Relaxed point defects in ZnIr2Si4Ru3 (P4/mmm)

Each is one defect in a periodic cell, named by the atoms that it adds and removes. Nearby atoms may have rearranged, and its site needn't be the most stable one. Unless it was free, the lattice is the bulk crystal's, which may come from another functional.

One interstitial H atom (HIr8Ru12Si16Zn4), relaxed in r2SCAN with the lattice free:
41
Lattice="5.8057 0 0 2.9028 2.9029 -15.2613 0 -0.0001 30.5227" pbc="T T T"
Si 2.903 2.9 -12.055
Si 5.798 2.9 -12.055
Si 2.898 2.895 -9.099
Si 5.803 2.895 -9.099
Si 2.9 2.898 -6.168
Si 5.8 2.898 -6.168
Ru 1.448 1.445 -4.725
Ru 4.35 1.445 -4.727
Si 2.895 2.892 -3.212
Si 5.806 2.892 -3.212
Ir 1.448 1.445 -1.84
Ir 4.35 1.445 -1.839
H 1.448 1.445 -0.003
Ir 1.448 1.445 1.835
Ir 4.35 1.445 1.834
Si 2.895 2.892 3.207
Si 5.806 2.892 3.207
Ru 1.448 1.445 4.72
Ru 4.35 1.445 4.721
Si 2.9 2.898 6.162
Si 5.8 2.898 6.162
Ru 1.448 1.445 7.616
Ru 4.35 1.445 7.628
Si 2.898 2.895 9.094
Si 5.803 2.895 9.094
Ru 1.448 1.445 10.508
Ru 4.35 1.445 10.535
Si 2.903 2.9 12.049
Si 5.798 2.9 12.049
Ir 1.448 1.445 13.364
Ir 4.35 1.445 13.422
Zn 0.075 0.072 15.259
Zn 2.82 0.072 15.259
Zn 2.82 2.818 15.259
Zn 5.88 2.818 15.259
Ir 4.35 1.445 17.095
Ir 1.448 1.445 17.153
Ru 1.448 1.445 20.009
Ru 4.35 1.445 19.982
Ru 1.448 1.445 22.901
Ru 4.35 1.445 22.889
